Relaxed structures from a DFT study of these cases, among others:
- the etch reaction AlF3(s) + 3 CH4(g) → Al(CH3)3(g) + 3 HF(g) of bulk AlF3 (R-3c)
- the reaction Al(CH3)2* + F* + Al(CH3)3(g) → Al(CH3)3* + AlF(CH3)2(g) at the added Al atom (originally bonded to 5 F) on α-AlF3(01-12) with one added AlF3 unit
- gaseous Al(CH3)3
- the reaction Al* + 3 F* + 2 Al(CH3)3(g) → 3 AlF(CH3)2(g) at the added Al atom (originally bonded to 5 F) on α-AlF3(01-12) with one added AlF3 unit
- the added Al atom (originally bonded to 5 F) carrying 2 CH3 (the surface has 2 F fewer) on α-AlF3(01-12) with one added AlF3 unit
- the added Al atom (originally bonded to 5 F) carrying 3 CH3 (the surface has 3 F fewer) on α-AlF3(01-12) with one added AlF3 unit
- the reaction Al(CH3)2* + F* + CH4(g) → Al(CH3)3* + HF(g) at the added Al atom (originally bonded to 5 F) on α-AlF3(01-12) with one added AlF3 unit
- the reaction Al(CH3)3* → Al(CH3)3(g) at the added Al atom (originally bonded to 5 F) on α-AlF3(01-12) with one added AlF3 unit

They can include metastable forms and reference structures, such as a clean host or a free molecule. Learned potentials proposed many of the starting structures, and made any amorphous part.

A slab (Al49C3F144H9), relaxed in r2SCAN+rVV10 with the first 56 atoms held:
205
Lattice="13.872 0 0 0.5614 13.8607 0 0 0 32.5" pbc="T T F"
F 6.68 0.451 6
F 13.616 0.451 6.001
F 3.353 3.916 6
F 10.285 3.914 6.001
F 6.958 7.379 6.001
F 13.898 7.383 6
F 3.633 10.847 6
F 10.57 10.849 6.001
F 1.965 0.369 7.363
F 8.901 0.369 7.363
F 3.991 1.794 7.396
F 10.927 1.794 7.397
F 5.574 3.834 7.363
F 12.509 3.834 7.362
F 0.663 5.26 7.395
F 7.6 5.259 7.396
F 2.246 7.3 7.363
F 9.181 7.299 7.362
F 4.272 8.725 7.396
F 11.207 8.725 7.395
F 5.854 10.765 7.363
F 12.791 10.765 7.363
F 0.944 12.19 7.396
F 7.88 12.19 7.396
Al 0.153 0.141 7.579
Al 7.089 0.141 7.579
Al 3.762 3.606 7.579
Al 10.697 3.606 7.58
Al 0.434 7.072 7.579
Al 7.37 7.071 7.579
Al 4.042 10.536 7.579
Al 10.978 10.537 7.579
Al 3.605 0.18 7.966
Al 10.541 0.18 7.967
Al 0.277 3.646 7.966
Al 7.214 3.645 7.967
Al 3.886 7.111 7.966
Al 10.822 7.111 7.965
Al 0.559 10.576 7.966
Al 7.494 10.576 7.966
F 6.93 1.913 8.076
F 13.866 1.913 8.076
F 2.002 3.298 8.083
F 8.938 3.297 8.086
F 3.603 5.378 8.076
F 10.539 5.378 8.075
F 5.611 6.763 8.085
F 12.546 6.763 8.082
F 7.211 8.843 8.075
F 14.147 8.843 8.077
F 2.283 10.227 8.084
F 9.219 10.228 8.083
F 3.883 12.308 8.076
F 10.819 12.308 8.077
F 5.891 13.693 8.084
F 12.827 13.693 8.084
F 4.144 3.337 9.42
F 11.075 3.343 9.425
F 0.812 6.798 9.418
F 7.748 6.804 9.423
F 4.425 10.265 9.419
F 11.354 10.268 9.421
F 8.033 13.734 9.419
F 1.077 13.753 9.456
F 3.304 0.603 9.618
F 10.246 0.607 9.618
F 6.899 4.074 9.615
F 13.834 4.055 9.617
F 3.572 7.536 9.614
F 10.506 7.534 9.614
F 7.179 11 9.614
F 14.114 10.995 9.613
F 5.465 0.603 10.871
F 12.402 0.599 10.942
F 0.669 2.01 10.933
F 7.605 2.021 10.879
F 2.129 4.059 10.868
F 9.064 4.07 10.878
F 4.275 5.481 10.876
F 11.208 5.484 10.884
F 5.736 7.527 10.877
F 12.67 7.528 10.875
F 0.946 8.936 10.865
F 7.882 8.947 10.88
F 2.412 10.982 10.867
F 9.345 10.993 10.875
F 4.575 12.408 10.879
F 11.493 12.412 10.882
Al 7.211 0.278 11.133
Al 3.879 3.739 11.131
Al 10.816 3.743 11.143
Al 0.551 7.203 11.133
Al 7.488 7.209 11.138
Al 4.163 10.673 11.132
Al 11.099 10.674 11.137
Al 0.284 0.267 11.214
Al 7.352 3.749 11.348
Al 4.022 7.209 11.347
Al 10.958 7.213 11.349
Al 0.697 10.664 11.345
Al 7.632 10.677 11.347
Al 3.756 0.276 11.359
Al 10.683 0.282 11.357
Al 0.415 3.741 11.353
F 3.503 2.044 11.62
F 10.421 2.049 11.615
F 5.598 3.426 11.612
F 12.53 3.429 11.62
F 7.101 5.512 11.617
F 14.036 5.509 11.601
F 2.269 6.885 11.61
F 9.203 6.889 11.613
F 3.778 8.972 11.614
F 10.706 8.974 11.612
F 5.879 10.349 11.612
F 12.812 10.341 11.607
F 7.383 12.44 11.613
F 14.323 12.414 11.622
F 2.578 13.793 11.613
F 9.485 13.818 11.6
F 6.911 0.749 12.87
F 3.565 4.216 12.866
F 10.504 4.212 12.881
F 7.176 7.674 12.877
F 14.114 7.659 12.873
F 3.849 11.144 12.865
F 10.785 11.137 12.873
F 0.036 0.678 12.96
F 4.188 0.018 13.074
F 11.02 0.007 13.076
F 0.812 3.521 13.07
F 7.75 3.484 13.068
F 4.413 6.929 13.068
F 11.345 6.939 13.07
F 1.089 10.337 13.052
F 8.021 10.395 13.065
F 1.24 12.468 14.314
F 2.18 0.655 14.355
F 11.186 2.156 14.427
F 5.732 4.14 14.379
F 12.652 4.129 14.448
F 7.875 5.62 14.44
F 2.397 7.563 14.408
F 9.328 7.577 14.411
F 4.556 9.072 14.379
F 11.478 9.074 14.404
F 6.008 11.028 14.414
F 12.941 11.019 14.407
F 8.162 12.537 14.38
Al 7.318 0.414 14.514
F 9.052 0.64 14.466
F 4.308 2.172 14.457
Al 3.992 3.907 14.505
Al 10.91 3.889 14.53
F 0.937 5.613 14.451
Al 0.65 7.347 14.522
Al 7.588 7.358 14.525
Al 4.264 10.806 14.504
Al 11.199 10.813 14.519
Al 0.435 0.35 14.694
Al 3.887 0.412 14.931
Al 10.832 0.393 14.918
Al 0.55 3.853 14.902
Al 7.483 3.869 14.903
Al 4.16 7.341 14.902
Al 11.092 7.336 14.908
Al 0.843 10.789 14.877
Al 7.776 10.8 14.899
F 12.585 0.058 15.034
F 5.705 0.077 15.114
F 0.235 2.093 15.064
F 7.166 2.068 15.109
F 2.374 3.56 15.095
F 9.279 3.571 15.112
F 3.86 5.54 15.143
F 10.773 5.538 15.135
F 5.96 7.033 15.1
F 12.891 7.026 15.098
F 0.529 8.986 15.13
F 7.46 9.001 15.139
F 2.649 10.463 15.096
F 9.569 10.48 15.091
F 4.139 12.444 15.131
F 11.059 12.446 15.142
F 0.833 0.023 16.422
F 10.566 0.804 16.512
F 0.314 4.232 16.511
F 7.146 4.251 16.489
F 3.872 7.787 16.48
F 10.794 7.764 16.488
F 0.555 11.185 16.472
F 7.49 11.244 16.478
C 3.59 0.848 16.849
H 2.745 1.542 16.963
H 4.426 1.335 17.358
H 4.02 13.762 17.399
H 2.832 11.542 17.998
Al 1.453 0.108 18.076
H 0.683 2.545 18.254
C 2.462 12.224 18.767
C 0.809 1.704 18.94
H 1.565 11.752 19.178
H 13.706 1.516 19.4
H 3.202 12.27 19.569
H 1.479 2.026 19.741

A slab (Al49C3F144H9), relaxed in r2SCAN+rVV10 with the first 56 atoms held:
205
Lattice="13.872 0 0 0.5614 13.8607 0 0 0 32.5" pbc="T T F"
F 6.68 0.451 6
F 13.616 0.451 6.001
F 3.353 3.916 6
F 10.285 3.914 6.001
F 6.958 7.379 6.001
F 13.898 7.383 6
F 3.633 10.847 6
F 10.57 10.849 6.001
F 1.965 0.369 7.363
F 8.901 0.369 7.363
F 3.991 1.794 7.396
F 10.927 1.794 7.397
F 5.574 3.834 7.363
F 12.509 3.834 7.362
F 0.663 5.26 7.395
F 7.6 5.259 7.396
F 2.246 7.3 7.363
F 9.181 7.299 7.362
F 4.272 8.725 7.396
F 11.207 8.725 7.395
F 5.854 10.765 7.363
F 12.791 10.765 7.363
F 0.944 12.19 7.396
F 7.88 12.19 7.396
Al 0.153 0.141 7.579
Al 7.089 0.141 7.579
Al 3.762 3.606 7.579
Al 10.697 3.606 7.58
Al 0.434 7.072 7.579
Al 7.37 7.071 7.579
Al 4.042 10.536 7.579
Al 10.978 10.537 7.579
Al 3.605 0.18 7.966
Al 10.541 0.18 7.967
Al 0.277 3.646 7.966
Al 7.214 3.645 7.967
Al 3.886 7.111 7.966
Al 10.822 7.111 7.965
Al 0.559 10.576 7.966
Al 7.494 10.576 7.966
F 6.93 1.913 8.076
F 13.866 1.913 8.076
F 2.002 3.298 8.083
F 8.938 3.297 8.086
F 3.603 5.378 8.076
F 10.539 5.378 8.075
F 5.611 6.763 8.085
F 12.546 6.763 8.082
F 7.211 8.843 8.075
F 14.147 8.843 8.077
F 2.283 10.227 8.084
F 9.219 10.228 8.083
F 3.883 12.308 8.076
F 10.819 12.308 8.077
F 5.891 13.693 8.084
F 12.827 13.693 8.084
F 4.147 3.337 9.415
F 0.816 6.801 9.421
F 7.746 6.81 9.425
F 4.419 10.271 9.424
F 11.356 10.266 9.417
F 1.097 13.727 9.419
F 8.025 13.735 9.423
F 11.055 3.367 9.476
F 3.291 0.605 9.615
F 10.228 0.598 9.615
F 6.924 4.074 9.619
F 13.833 4.081 9.606
F 3.568 7.539 9.613
F 10.51 7.513 9.618
F 7.176 11 9.614
F 14.117 10.997 9.616
F 2.138 4.068 10.844
F 5.454 0.601 10.881
F 12.398 0.585 10.875
F 0.688 2.01 10.862
F 7.603 2.017 10.882
F 4.275 5.486 10.878
F 5.732 7.536 10.873
F 12.676 7.524 10.868
F 0.945 8.941 10.889
F 7.877 8.952 10.883
F 2.407 10.991 10.878
F 9.34 10.998 10.875
F 4.554 12.414 10.885
F 11.492 12.402 10.865
F 9.078 4.069 10.97
F 11.216 5.475 10.962
Al 0.274 0.274 11.131
Al 7.21 0.28 11.139
Al 3.884 3.744 11.126
Al 0.55 7.201 11.134
Al 7.486 7.21 11.142
Al 4.159 10.674 11.14
Al 11.093 10.671 11.132
Al 3.743 0.283 11.35
Al 10.679 0.268 11.348
Al 0.426 3.741 11.317
Al 10.83 3.732 11.259
Al 4.023 7.215 11.346
Al 0.693 10.672 11.35
Al 7.356 3.75 11.359
Al 10.957 7.209 11.356
Al 7.628 10.679 11.35
F 3.489 2.048 11.612
F 10.434 2.012 11.63
F 5.591 3.425 11.596
F 12.577 3.389 11.617
F 7.088 5.517 11.613
F 14.053 5.5 11.617
F 2.27 6.887 11.61
F 9.199 6.899 11.621
F 3.771 8.977 11.617
F 10.703 8.979 11.591
F 5.873 10.355 11.614
F 12.812 10.35 11.61
F 7.374 12.441 11.612
F 14.324 12.436 11.618
F 2.552 13.815 11.612
F 9.483 13.804 11.608
F 6.899 0.739 12.876
F 13.846 0.751 12.867
F 3.563 4.21 12.867
F 14.113 7.644 12.881
F 7.16 7.683 12.876
F 3.846 11.142 12.878
F 10.785 11.128 12.872
F 0.892 3.484 13.032
F 10.621 4.112 13.007
F 4.123 0.014 13.074
F 7.683 3.472 13.073
F 4.41 6.943 13.068
F 11.37 7.02 13.065
F 1.085 10.389 13.068
F 8.011 10.408 13.071
F 11.627 13.797 13.057
F 11.231 2.066 14.326
F 2.115 0.645 14.434
F 9.046 0.627 14.445
F 4.264 2.15 14.409
F 5.718 4.123 14.418
F 12.769 4.152 14.388
F 7.86 5.633 14.428
F 2.389 7.581 14.391
F 9.312 7.635 14.409
F 4.537 9.082 14.423
F 5.995 11.042 14.423
F 12.946 11.044 14.402
F 1.241 12.532 14.375
F 8.142 12.542 14.408
Al 0.378 0.4 14.509
Al 7.304 0.421 14.527
Al 3.994 3.887 14.508
Al 0.649 7.367 14.531
Al 7.579 7.363 14.524
F 11.493 9.093 14.454
Al 4.256 10.82 14.526
Al 11.197 10.822 14.522
F 0.974 5.615 14.552
Al 0.588 3.846 14.804
Al 10.975 3.815 14.824
Al 3.884 0.401 14.915
Al 10.827 0.399 14.881
Al 7.489 3.866 14.908
Al 4.153 7.335 14.903
Al 11.074 7.337 14.895
Al 0.831 10.805 14.9
Al 7.764 10.801 14.912
F 9.22 3.512 15.034
F 10.726 5.6 15.007
F 5.671 0.08 15.099
F 12.644 0.067 15.097
F 0.246 2.077 15.084
F 7.138 2.056 15.134
F 2.36 3.551 15.1
F 3.832 5.529 15.118
F 5.945 7.037 15.104
F 12.906 7.023 15.113
F 0.524 9.006 15.142
F 7.432 9.008 15.137
F 2.63 10.491 15.101
F 9.563 10.496 15.092
F 4.122 12.466 15.139
F 11.076 12.456 15.136
F 3.586 0.84 16.494
F 10.586 0.781 16.489
F 0.383 4.136 16.547
F 7.172 4.276 16.493
F 3.824 7.728 16.487
F 10.82 7.721 16.499
F 0.545 11.245 16.478
F 7.476 11.225 16.494
H 12.15 2.684 16.615
C 11.504 3.557 16.763
H 11.945 4.536 16.97
H 10.698 3.314 17.448
H 13.361 0.858 17.632
H 1.152 1.472 17.741
Al 13.38 3.414 18.011
C 0.138 1.576 18.145
H 13.068 5.754 19.021
H 0.191 1.243 19.185
C 13.364 4.768 19.39
H 0.476 4.875 19.854
H 12.667 4.509 20.193

A slab (Al49C3F144H9), relaxed in r2SCAN+rVV10 with the first 56 atoms held:
205
Lattice="13.872 0 0 0.5614 13.8607 0 0 0 32.5" pbc="T T F"
F 6.68 0.451 6
F 13.616 0.451 6.001
F 3.353 3.916 6
F 10.285 3.914 6.001
F 6.958 7.379 6.001
F 13.898 7.383 6
F 3.633 10.847 6
F 10.57 10.849 6.001
F 1.965 0.369 7.363
F 8.901 0.369 7.363
F 3.991 1.794 7.396
F 10.927 1.794 7.397
F 5.574 3.834 7.363
F 12.509 3.834 7.362
F 0.663 5.26 7.395
F 7.6 5.259 7.396
F 2.246 7.3 7.363
F 9.181 7.299 7.362
F 4.272 8.725 7.396
F 11.207 8.725 7.395
F 5.854 10.765 7.363
F 12.791 10.765 7.363
F 0.944 12.19 7.396
F 7.88 12.19 7.396
Al 0.153 0.141 7.579
Al 7.089 0.141 7.579
Al 3.762 3.606 7.579
Al 10.697 3.606 7.58
Al 0.434 7.072 7.579
Al 7.37 7.071 7.579
Al 4.042 10.536 7.579
Al 10.978 10.537 7.579
Al 3.605 0.18 7.966
Al 10.541 0.18 7.967
Al 0.277 3.646 7.966
Al 7.214 3.645 7.967
Al 3.886 7.111 7.966
Al 10.822 7.111 7.965
Al 0.559 10.576 7.966
Al 7.494 10.576 7.966
F 6.93 1.913 8.076
F 13.866 1.913 8.076
F 2.002 3.298 8.083
F 8.938 3.297 8.086
F 3.603 5.378 8.076
F 10.539 5.378 8.075
F 5.611 6.763 8.085
F 12.546 6.763 8.082
F 7.211 8.843 8.075
F 14.147 8.843 8.077
F 2.283 10.227 8.084
F 9.219 10.228 8.083
F 3.883 12.308 8.076
F 10.819 12.308 8.077
F 5.891 13.693 8.084
F 12.827 13.693 8.084
F 4.144 3.336 9.421
F 11.074 3.344 9.425
F 0.812 6.802 9.417
F 7.746 6.806 9.424
F 4.425 10.261 9.418
F 11.352 10.27 9.423
F 8.035 13.733 9.416
F 1.072 13.763 9.475
F 3.291 0.616 9.607
F 10.251 0.609 9.619
F 13.836 4.047 9.619
F 6.896 4.073 9.614
F 3.572 7.533 9.615
F 10.503 7.535 9.613
F 7.18 11 9.615
F 14.117 10.991 9.615
F 5.465 0.602 10.848
F 7.603 2.021 10.88
F 2.132 4.057 10.868
F 9.06 4.071 10.874
F 4.273 5.477 10.887
F 11.205 5.486 10.882
F 5.734 7.526 10.877
F 12.668 7.535 10.875
F 0.948 8.937 10.868
F 7.88 8.949 10.884
F 2.415 10.98 10.874
F 9.343 10.997 10.88
F 4.578 12.405 10.859
F 11.492 12.413 10.882
F 12.405 0.604 10.968
F 0.672 2.01 10.965
Al 7.212 0.279 11.128
Al 3.878 3.736 11.134
Al 10.814 3.745 11.143
Al 0.549 7.206 11.132
Al 7.486 7.209 11.139
Al 4.163 10.67 11.13
Al 11.099 10.675 11.14
Al 0.286 0.266 11.257
Al 3.754 0.274 11.319
Al 7.351 3.75 11.347
Al 4.02 7.208 11.348
Al 10.956 7.215 11.349
Al 7.632 10.679 11.349
Al 10.684 0.285 11.358
Al 0.413 3.745 11.356
Al 0.697 10.663 11.351
F 3.51 2.034 11.62
F 10.416 2.052 11.612
F 5.598 3.422 11.611
F 12.527 3.434 11.622
F 7.098 5.511 11.617
F 14.03 5.515 11.589
F 2.268 6.885 11.609
F 9.2 6.89 11.613
F 3.779 8.972 11.618
F 10.701 8.976 11.611
F 12.811 10.339 11.61
F 5.879 10.351 11.613
F 7.378 12.443 11.612
F 14.323 12.406 11.628
F 2.594 13.783 11.615
F 9.48 13.82 11.597
F 6.891 0.745 12.869
F 3.569 4.182 12.879
F 10.489 4.218 12.877
F 7.173 7.676 12.877
F 14.113 7.659 12.874
F 10.788 11.136 12.876
F 3.858 11.155 12.865
F 4.218 0.008 13.035
F 0.077 0.64 13.003
F 11.009 0.007 13.072
F 7.737 3.479 13.07
F 0.826 3.566 13.066
F 4.414 6.923 13.066
F 11.338 6.942 13.07
F 1.084 10.334 13.061
F 8.015 10.408 13.072
F 1.252 12.461 14.331
F 2.226 0.679 14.386
F 9.045 0.657 14.422
F 11.187 2.168 14.424
F 5.716 4.116 14.394
F 12.64 4.173 14.42
F 7.865 5.617 14.427
F 2.401 7.579 14.395
F 9.321 7.579 14.418
F 4.567 9.069 14.371
F 11.469 9.078 14.405
F 6.004 11.04 14.421
F 12.936 11.022 14.447
F 8.152 12.546 14.407
Al 7.321 0.422 14.51
F 4.302 2.147 14.532
Al 3.976 3.9 14.529
Al 10.906 3.898 14.525
F 0.949 5.628 14.475
Al 0.652 7.358 14.525
Al 7.583 7.355 14.525
Al 4.267 10.799 14.503
Al 11.193 10.817 14.527
Al 0.43 0.346 14.82
Al 3.916 0.379 14.808
Al 10.817 0.401 14.908
Al 0.53 3.869 14.898
Al 7.48 3.869 14.905
Al 4.157 7.339 14.897
Al 11.089 7.338 14.909
Al 0.846 10.797 14.89
Al 7.773 10.796 14.911
F 12.547 0.043 15.029
F 0.179 2.133 14.987
F 5.687 0.087 15.104
F 7.16 2.064 15.12
F 2.363 3.552 15.113
F 9.273 3.571 15.105
F 3.85 5.54 15.139
F 10.755 5.545 15.136
F 5.956 7.027 15.099
F 12.889 7.035 15.091
F 0.535 8.992 15.14
F 7.449 9 15.137
F 2.666 10.468 15.105
F 9.561 10.476 15.099
F 4.146 12.468 15.112
F 11.025 12.451 15.134
F 3.71 0.709 16.544
F 10.506 0.814 16.493
F 0.283 4.228 16.509
F 7.151 4.26 16.489
F 3.869 7.782 16.474
F 10.801 7.761 16.492
F 0.598 11.18 16.495
F 7.468 11.232 16.489
H 2.195 13.145 16.695
C 0.947 0.134 16.764
H 1.34 1.145 16.921
H 0.695 13.768 17.448
H 4.301 11.775 17.799
Al 2.773 0.282 18.079
H 2.354 2.77 18.567
C 3.903 12.371 18.626
C 2.707 1.903 19.133
H 3.076 11.798 19.054
H 4.69 12.413 19.383
H 3.692 2.155 19.537
H 2.037 1.796 19.99

A slab (Al49C3F144H9), relaxed in r2SCAN+rVV10 with the first 56 atoms held:
205
Lattice="13.872 0 0 0.5614 13.8607 0 0 0 32.5" pbc="T T F"
F 6.68 0.451 6
F 13.616 0.451 6.001
F 3.353 3.916 6
F 10.285 3.914 6.001
F 6.958 7.379 6.001
F 13.898 7.383 6
F 3.633 10.847 6
F 10.57 10.849 6.001
F 1.965 0.369 7.363
F 8.901 0.369 7.363
F 3.991 1.794 7.396
F 10.927 1.794 7.397
F 5.574 3.834 7.363
F 12.509 3.834 7.362
F 0.663 5.26 7.395
F 7.6 5.259 7.396
F 2.246 7.3 7.363
F 9.181 7.299 7.362
F 4.272 8.725 7.396
F 11.207 8.725 7.395
F 5.854 10.765 7.363
F 12.791 10.765 7.363
F 0.944 12.19 7.396
F 7.88 12.19 7.396
Al 0.153 0.141 7.579
Al 7.089 0.141 7.579
Al 3.762 3.606 7.579
Al 10.697 3.606 7.58
Al 0.434 7.072 7.579
Al 7.37 7.071 7.579
Al 4.042 10.536 7.579
Al 10.978 10.537 7.579
Al 3.605 0.18 7.966
Al 10.541 0.18 7.967
Al 0.277 3.646 7.966
Al 7.214 3.645 7.967
Al 3.886 7.111 7.966
Al 10.822 7.111 7.965
Al 0.559 10.576 7.966
Al 7.494 10.576 7.966
F 6.93 1.913 8.076
F 13.866 1.913 8.076
F 2.002 3.298 8.083
F 8.938 3.297 8.086
F 3.603 5.378 8.076
F 10.539 5.378 8.075
F 5.611 6.763 8.085
F 12.546 6.763 8.082
F 7.211 8.843 8.075
F 14.147 8.843 8.077
F 2.283 10.227 8.084
F 9.219 10.228 8.083
F 3.883 12.308 8.076
F 10.819 12.308 8.077
F 5.891 13.693 8.084
F 12.827 13.693 8.084
F 4.144 3.336 9.421
F 11.074 3.344 9.425
F 0.811 6.801 9.417
F 7.746 6.806 9.425
F 4.425 10.262 9.419
F 11.352 10.27 9.422
F 8.036 13.732 9.415
F 1.072 13.763 9.476
F 3.289 0.616 9.606
F 10.252 0.609 9.619
F 13.837 4.048 9.619
F 6.896 4.074 9.614
F 3.572 7.533 9.616
F 10.503 7.535 9.614
F 7.18 11.001 9.615
F 14.117 10.994 9.615
F 5.465 0.603 10.845
F 7.602 2.021 10.878
F 2.132 4.058 10.869
F 9.06 4.071 10.873
F 4.273 5.476 10.888
F 11.205 5.486 10.883
F 5.734 7.526 10.878
F 12.667 7.534 10.875
F 0.948 8.937 10.865
F 7.881 8.949 10.884
F 2.415 10.981 10.875
F 9.343 10.997 10.881
F 4.577 12.406 10.861
F 11.492 12.413 10.882
F 12.405 0.604 10.97
F 0.672 2.01 10.962
Al 7.212 0.279 11.127
Al 3.878 3.736 11.134
Al 10.814 3.745 11.142
Al 0.548 7.206 11.132
Al 7.486 7.209 11.14
Al 4.163 10.67 11.131
Al 11.099 10.675 11.139
Al 0.286 0.267 11.258
Al 3.753 0.276 11.317
Al 7.351 3.75 11.346
Al 4.02 7.208 11.349
Al 0.696 10.664 11.348
Al 7.632 10.679 11.349
Al 10.684 0.285 11.359
Al 0.413 3.744 11.356
Al 10.956 7.214 11.35
F 3.509 2.035 11.617
F 10.416 2.052 11.613
F 5.597 3.422 11.611
F 12.527 3.434 11.622
F 7.098 5.511 11.617
F 14.03 5.514 11.591
F 2.268 6.885 11.61
F 9.2 6.89 11.614
F 3.779 8.971 11.618
F 10.701 8.976 11.612
F 5.879 10.35 11.612
F 12.811 10.339 11.608
F 7.378 12.443 11.612
F 14.323 12.407 11.629
F 2.594 13.784 11.616
F 9.48 13.82 11.596
F 6.891 0.745 12.868
F 3.57 4.181 12.881
F 10.487 4.218 12.876
F 7.174 7.678 12.878
F 14.113 7.663 12.871
F 3.863 11.148 12.867
F 10.788 11.135 12.876
F 4.22 0.017 13.032
F 0.077 0.646 13.006
F 11.01 0.007 13.073
F 7.737 3.477 13.068
F 0.826 3.556 13.065
F 4.413 6.923 13.068
F 11.338 6.943 13.071
F 1.083 10.332 13.057
F 8.012 10.41 13.074
F 1.249 12.461 14.326
F 2.225 0.686 14.386
F 9.045 0.658 14.419
F 11.188 2.168 14.427
F 5.716 4.116 14.392
F 12.64 4.171 14.409
F 7.865 5.616 14.42
F 2.401 7.579 14.4
F 9.322 7.577 14.424
F 4.57 9.068 14.372
F 11.47 9.077 14.408
F 6.005 11.041 14.433
F 12.936 11.022 14.446
F 8.152 12.546 14.41
Al 7.322 0.423 14.509
F 4.301 2.149 14.548
Al 3.976 3.903 14.531
Al 10.907 3.898 14.523
F 0.949 5.628 14.456
Al 0.652 7.357 14.522
Al 7.583 7.355 14.526
Al 4.268 10.796 14.509
Al 11.193 10.817 14.527
Al 0.431 0.349 14.823
Al 3.915 0.38 14.803
Al 10.817 0.401 14.908
Al 0.529 3.871 14.895
Al 7.481 3.87 14.902
Al 4.159 7.34 14.899
Al 11.092 7.336 14.913
Al 0.845 10.795 14.881
Al 7.774 10.797 14.914
F 12.547 0.046 15.032
F 0.182 2.135 15.004
F 5.687 0.087 15.101
F 7.16 2.065 15.119
F 2.361 3.557 15.112
F 9.273 3.572 15.102
F 3.851 5.541 15.143
F 10.76 5.543 15.138
F 5.958 7.025 15.1
F 12.891 7.032 15.092
F 0.532 8.991 15.136
F 7.449 9.001 15.137
F 2.662 10.463 15.097
F 9.561 10.476 15.097
F 4.136 12.472 15.088
F 11.027 12.451 15.133
F 3.709 0.676 16.546
F 10.5 0.811 16.493
F 0.276 4.254 16.499
F 7.153 4.265 16.485
F 3.872 7.784 16.476
F 10.807 7.76 16.496
F 0.604 11.175 16.49
F 7.477 11.233 16.494
H 2.163 13.082 16.629
C 0.956 0.096 16.763
H 1.398 1.075 16.97
H 0.708 13.721 17.448
H 3.37 11.273 17.672
H 5.035 11.883 17.765
Al 3.395 13.833 18.016
C 4.023 11.996 18.173
H 2.504 2.324 18.984
H 4.081 11.677 19.216
C 2.812 1.35 19.372
H 3.798 1.477 19.828
H 2.123 1.1 20.184
